Relaxed structures: RbAgF2

One point defect at a time was put into RbAgF2: Rb vacancy; Rb-on-Ag antisite. The perfect cell has 28 atoms. Its lattice was held, and the atoms relaxed.

RbAgF2 (R-3m), relaxed in r2SCAN+D3(BJ):
{"group": "R-3m", "cell": {"a": 3.938, "c": 21.275}, "sites": [["Ag", "3b", 0, 0, 0.5], ["F", "6c", 0, 0, 0.4045], ["Rb", "3a", 0, 0, 0]]}

A neutral Rb vacancy in RbAgF2 (R-3m), 28-atom cell, spin-polarized, relaxed in r2SCAN:
{"group": "R-3", "cell": {"a": 10.667, "c": 21.067}, "sites": [["Ag", "3b", 0, 0, 0.5], ["Ag", "18f", 0.0156, 0.5791, 0.1607], ["F", "6c", 0, 0, 0.4035], ["F", "18f", 0.0153, 0.5899, 0.2555], ["F", "18f", 0.0573, 0.2756, 0.2632], ["Rb", "18f", 0.0467, 0.2281, 0.6807]]}

A neutral Rb vacancy in RbAgF2 (R-3m), 28-atom cell, spin-polarized, relaxed in PBEsol:
{"group": "R-3", "cell": {"a": 10.838, "c": 20.547}, "sites": [["Ag", "3b", 0, 0, 0.5], ["Ag", "18f", 0.0242, 0.4422, 0.1615], ["F", "6c", 0, 0, 0.4016], ["F", "18f", 0.0205, 0.4277, 0.2583], ["F", "18f", 0.0543, 0.608, 0.9297], ["Rb", "18f", 0.0447, 0.8182, 0.6829]]}

A neutral Rb vacancy in RbAgF2 (R-3m), 28-atom cell, spin-polarized, relaxed in r2SCAN+D3(BJ):
{"group": "R-3", "cell": {"a": 10.419, "c": 21.275}, "sites": [["Ag", "3b", 0, 0, 0.5], ["Ag", "18f", 0.0085, 0.438, 0.161], ["F", "6c", 0, 0, 0.4041], ["F", "18f", 0.0071, 0.5804, 0.7454], ["F", "18f", 0.0522, 0.5995, 0.9303], ["Rb", "18f", 0.0557, 0.8217, 0.6807]]}

A neutral Rb-on-Ag antisite in RbAgF2 (R-3m), 28-atom cell, relaxed in r2SCAN:
{"group": "R-3", "cell": {"a": 10.667, "c": 21.067}, "sites": [["Ag", "18f", 0.0545, 0.242, 0.1647], ["F", "6c", 0, 0, 0.3802], ["F", "18f", 0.0485, 0.2526, 0.26], ["F", "18f", 0.0654, 0.2414, 0.0693], ["Rb", "3a", 0, 0, 0], ["Rb", "3b", 0, 0, 0.5], ["Rb", "18f", 0.0458, 0.24, 0.6765]]}

A neutral Rb-on-Ag antisite in RbAgF2 (R-3m), 28-atom cell, relaxed in PBEsol:
{"group": "R-3", "cell": {"a": 10.838, "c": 20.547}, "sites": [["Ag", "18f", 0.0581, 0.8085, 0.6645], ["F", "6c", 0, 0, 0.1221], ["F", "18f", 0.0539, 0.7951, 0.7614], ["F", "18f", 0.0629, 0.8207, 0.5674], ["Rb", "3a", 0, 0, 0], ["Rb", "3b", 0, 0, 0.5], ["Rb", "18f", 0.0485, 0.8105, 0.1774]]}

A neutral Rb-on-Ag antisite in RbAgF2 (R-3m), 28-atom cell, relaxed in r2SCAN+D3(BJ):
{"group": "R-3", "cell": {"a": 10.419, "c": 21.275}, "sites": [["Ag", "18f", 0.0333, 0.8416, 0.6667], ["F", "6c", 0, 0, 0.1171], ["F", "18f", 0.0326, 0.8127, 0.761], ["F", "18f", 0.06, 0.8279, 0.5728], ["Rb", "3a", 0, 0, 0], ["Rb", "3b", 0, 0, 0.5], ["Rb", "18f", 0.0384, 0.7926, 0.1695]]}
